Relaxed crystal structures

TlCrO3 (Pnma), relaxed in HSE06:
{"group": "Pnma", "cell": {"a": 5.398, "b": 7.656, "c": 5.293}, "sites": [["Tl", "4c", 0.048, 0.25, 0.4851], ["Cr", "4a", 0, 0, 0], ["O", "4c", 0.4486, 0.25, 0.609], ["O", "8d", 0.1997, 0.5587, 0.6973]]}
